Relaxed structures: C2/m Ni3Sn4(001) on R-3m Bi2Te3(0001)

4 cells of Ni3Sn4(001) on 6 of Bi2Te3(0001), with [130] along [1-210]; the film is strained by +4.6% and −2.2% in the plane and −0.1% along its normal. The learned potential PET-MAD placed the film on the substrate, for up to three pairs of terminations. DFT then relaxed up to 6 Å on each side of the interface, with the rest of the substrate held and the rest of the film rigid, and the same atoms of each slab alone.

The interface (36 Bi, 36 Ni, 48 Sn and 54 Te atoms), relaxed in r2SCAN+rVV10:
174
Lattice="-8.7864 0 0 2.1966 -11.4138 0 0 0 57.6" pbc="T T F"
Te -6.583 -11.409 6.71
Te -2.189 -11.409 6.71
Te -4.386 -7.604 6.71
Te 0.007 -7.604 6.71
Te -6.583 -3.8 6.71
Te -2.189 -3.8 6.71
Bi -4.386 -10.141 8.418
Bi 0.007 -10.141 8.418
Bi -6.583 -6.336 8.418
Bi -2.19 -6.336 8.418
Bi -4.386 -2.531 8.418
Bi 0.007 -2.531 8.418
Te -6.586 -8.873 10.482
Te -2.193 -8.873 10.482
Te -4.39 -5.069 10.482
Te 0.003 -5.069 10.482
Te -6.586 -1.264 10.482
Te -2.193 -1.264 10.482
Bi -4.393 -7.609 12.518
Bi 0 -7.609 12.518
Bi -6.59 -3.805 12.518
Bi -2.197 -3.805 12.518
Bi -4.393 0 12.518
Bi 0 0 12.518
Te -4.393 -10.146 14.237
Te 0 -10.146 14.237
Te -6.59 -6.341 14.237
Te -2.197 -6.341 14.237
Te -4.393 -2.536 14.237
Te 0 -2.536 14.237
Te -6.59 -8.877 17.25
Te -2.197 -8.877 17.25
Te -4.393 -5.073 17.25
Te 0 -5.073 17.25
Te -6.59 -1.268 17.25
Te -2.197 -1.268 17.25
Bi -4.393 -7.609 18.968
Bi 0 -7.609 18.968
Bi -6.59 -3.805 18.968
Bi -2.197 -3.805 18.968
Bi -4.393 0 18.968
Bi 0 0 18.968
Te -4.393 -10.146 21.007
Te 0 -10.146 21.007
Te -6.59 -6.341 21.007
Te -2.197 -6.341 21.007
Te -4.393 -2.536 21.007
Te 0 -2.536 21.007
Bi -6.59 -8.877 23.045
Bi -2.197 -8.877 23.045
Bi -4.393 -5.073 23.045
Bi 0 -5.073 23.045
Bi -6.59 -1.268 23.045
Bi -2.197 -1.268 23.045
Te -4.393 -7.609 24.764
Te 0 -7.609 24.764
Te -6.59 -3.805 24.764
Te -2.197 -3.805 24.764
Te -4.393 0 24.764
Te 0 0 24.764
Te -4.393 -10.146 27.777
Te 0 -10.146 27.777
Te -6.59 -6.341 27.777
Te -2.197 -6.341 27.777
Te -4.393 -2.536 27.777
Te 0 -2.536 27.777
Bi -6.59 -8.877 29.496
Bi -2.197 -8.877 29.496
Bi -4.393 -5.073 29.496
Bi 0 -5.073 29.496
Bi -6.59 -1.268 29.496
Bi -2.197 -1.268 29.496
Te -4.399 -7.685 31.549
Te -0.022 -7.575 31.481
Te -2.204 -3.796 31.524
Te -6.549 -3.765 31.627
Te -8.782 -0.011 31.579
Te -4.369 -0.026 31.574
Bi -0.014 -10.086 33.484
Bi -6.568 -6.375 33.53
Bi -2.264 -6.352 33.478
Bi 0.028 -2.466 33.619
Bi -4.405 -10.233 33.656
Bi -4.464 -2.503 33.69
Te -0.028 -5.139 35.206
Te -6.537 -8.887 35.32
Te -2.196 -8.828 35.289
Te -4.429 -5.149 35.353
Te -2.14 -1.054 35.377
Te -6.617 -1.432 35.662
Sn -2.176 -11.213 37.838
Ni -2.23 -8.58 37.79
Sn -4.801 -8.201 37.83
Ni -4.867 -5.628 37.776
Ni -7.585 -2.673 37.796
Ni -1.76 -0.015 37.831
Sn -7.443 -5.259 37.905
Sn -1.455 -2.576 37.979
Sn 0.37 -8.827 38.341
Sn -2.275 -5.991 38.393
Sn -5.029 -3.098 38.436
Sn -7.96 -0.139 38.403
Ni -3.914 -10.053 39.345
Ni -6.644 -7.206 39.31
Ni -0.527 -4.395 39.408
Ni -3.304 -1.527 39.429
Sn 0.629 -11.284 40.346
Sn -2.072 -8.46 40.312
Sn -4.79 -5.596 40.314
Sn -7.541 -2.697 40.322
Sn -5.696 -8.997 40.914
Sn 0.378 -6.193 40.946
Sn -5.137 -0.44 40.927
Sn -2.361 -3.343 40.966
Ni 0.467 -8.778 41.065
Ni -2.263 -5.945 41.087
Ni -4.997 -3.059 41.086
Ni -7.771 -0.189 41.075
Ni 1.529 -10.506 42.705
Ni -1.217 -7.653 42.705
Ni -3.963 -4.799 42.705
Ni -6.708 -1.946 42.705
Sn -1.159 -10.3 42.79
Sn -3.905 -7.447 42.79
Sn -6.651 -4.593 42.79
Sn -0.61 -1.74 42.79
Sn -4.699 -10.831 43.45
Sn 1.342 -7.978 43.45
Sn -1.404 -5.125 43.45
Sn -4.15 -2.271 43.45
Ni -2.913 -9.223 44.382
Ni -5.659 -6.37 44.382
Ni 0.382 -3.516 44.382
Ni -2.364 -0.663 44.382
Sn 1.618 -10.474 45.315
Sn -1.128 -7.621 45.315
Sn -3.874 -4.767 45.315
Sn -6.62 -1.914 45.315
Sn -1.925 -11.007 45.97
Sn -4.671 -8.154 45.97
Sn -7.417 -5.3 45.97
Sn -1.376 -2.447 45.97
Ni -4.61 -10.801 46.058
Ni 1.43 -7.948 46.058
Ni -1.316 -5.095 46.058
Ni -4.061 -2.241 46.058
Ni -6.334 -9.699 47.689
Ni -0.293 -6.845 47.689
Ni -3.039 -3.992 47.689
Ni -5.784 -1.138 47.689
Sn -0.182 -9.445 47.868
Sn -2.928 -6.591 47.868
Sn -5.673 -3.738 47.868
Sn -8.419 -0.884 47.868
Sn -3.765 -10.013 48.39
Sn -6.51 -7.16 48.39
Sn -0.47 -4.306 48.39
Sn -3.216 -1.453 48.39
Ni 0.79 -11.225 49.441
Ni -1.956 -8.371 49.441
Ni -4.702 -5.518 49.441
Ni -7.448 -2.664 49.441
Sn -6.226 -9.652 50.429
Sn -0.186 -6.799 50.429
Sn -2.932 -3.946 50.429
Sn -5.677 -1.092 50.429
Ni -3.642 -9.943 50.831
Ni -6.387 -7.09 50.831
Ni -0.347 -4.236 50.831
Ni -3.092 -1.383 50.831
Sn -1.104 -10.271 50.909
Sn -3.849 -7.417 50.909
Sn -6.595 -4.564 50.909
Sn -0.554 -1.71 50.909

The strained slab of C2/m Ni3Sn4(001) alone (36 Ni and 48 Sn atoms), relaxed in r2SCAN+rVV10:
84
Lattice="-8.7864 0 0 2.1966 -11.4138 0 0 0 26.88" pbc="T T F"
Sn -2.027 -11.064 6.923
Sn -4.773 -8.211 6.923
Sn -7.519 -5.358 6.923
Sn -1.478 -2.504 6.922
Ni 0.528 -11.384 6.99
Ni -2.218 -8.53 6.99
Ni -4.964 -5.677 6.991
Ni -7.709 -2.824 6.991
Sn 0.376 -8.816 7.419
Sn -2.369 -5.962 7.419
Sn -5.115 -3.109 7.419
Sn -7.861 -0.256 7.419
Ni -3.895 -10.083 8.396
Ni -6.641 -7.229 8.396
Ni -0.6 -4.376 8.396
Ni -3.346 -1.522 8.396
Sn 0.656 -11.312 9.431
Sn -2.09 -8.459 9.431
Sn -4.835 -5.605 9.431
Sn -7.581 -2.752 9.431
Sn -5.68 -9.027 9.959
Sn 0.361 -6.173 9.959
Sn -2.385 -3.319 9.959
Sn -5.131 -0.466 9.959
Ni 0.483 -8.769 10.12
Ni -2.262 -5.915 10.12
Ni -5.008 -3.062 10.12
Ni -7.755 -0.209 10.12
Ni 1.509 -10.518 11.764
Sn -1.179 -10.312 11.849
Ni -1.237 -7.664 11.764
Sn -3.925 -7.458 11.849
Ni -3.983 -4.811 11.764
Sn -6.671 -4.605 11.849
Ni -6.728 -1.957 11.764
Sn -0.63 -1.751 11.849
Sn -4.719 -10.843 12.509
Sn 1.322 -7.989 12.509
Sn -1.424 -5.136 12.509
Sn -4.17 -2.282 12.509
Ni -2.933 -9.235 13.441
Ni -5.679 -6.381 13.441
Ni 0.362 -3.528 13.441
Ni -2.384 -0.674 13.441
Sn 1.598 -10.486 14.374
Sn -1.148 -7.632 14.374
Sn -3.894 -4.779 14.374
Sn -6.639 -1.925 14.374
Sn -1.945 -11.018 15.029
Sn -4.691 -8.165 15.029
Sn -7.436 -5.312 15.029
Sn -1.396 -2.458 15.029
Ni -4.63 -10.813 15.118
Ni 1.41 -7.959 15.118
Ni -1.335 -5.106 15.118
Ni -4.081 -2.252 15.118
Ni -6.353 -9.71 16.748
Ni -0.313 -6.857 16.748
Ni -3.059 -4.003 16.748
Ni -5.804 -1.15 16.748
Sn -0.202 -9.456 16.927
Sn -2.948 -6.603 16.927
Sn -5.693 -3.749 16.927
Sn -8.439 -0.896 16.927
Sn -3.785 -10.024 17.449
Sn -6.53 -7.171 17.449
Sn -0.49 -4.317 17.449
Sn -3.236 -1.464 17.449
Ni 0.77 -11.236 18.501
Ni -1.976 -8.383 18.501
Ni -4.722 -5.529 18.501
Ni -7.468 -2.676 18.501
Sn -6.246 -9.664 19.488
Sn -0.206 -6.81 19.488
Sn -2.951 -3.957 19.488
Sn -5.697 -1.103 19.488
Ni -3.661 -9.954 19.89
Ni -6.407 -7.101 19.89
Ni -0.367 -4.247 19.89
Ni -3.112 -1.394 19.89
Sn -1.123 -10.282 19.969
Sn -3.869 -7.429 19.969
Sn -6.615 -4.575 19.969
Sn -0.574 -1.722 19.969
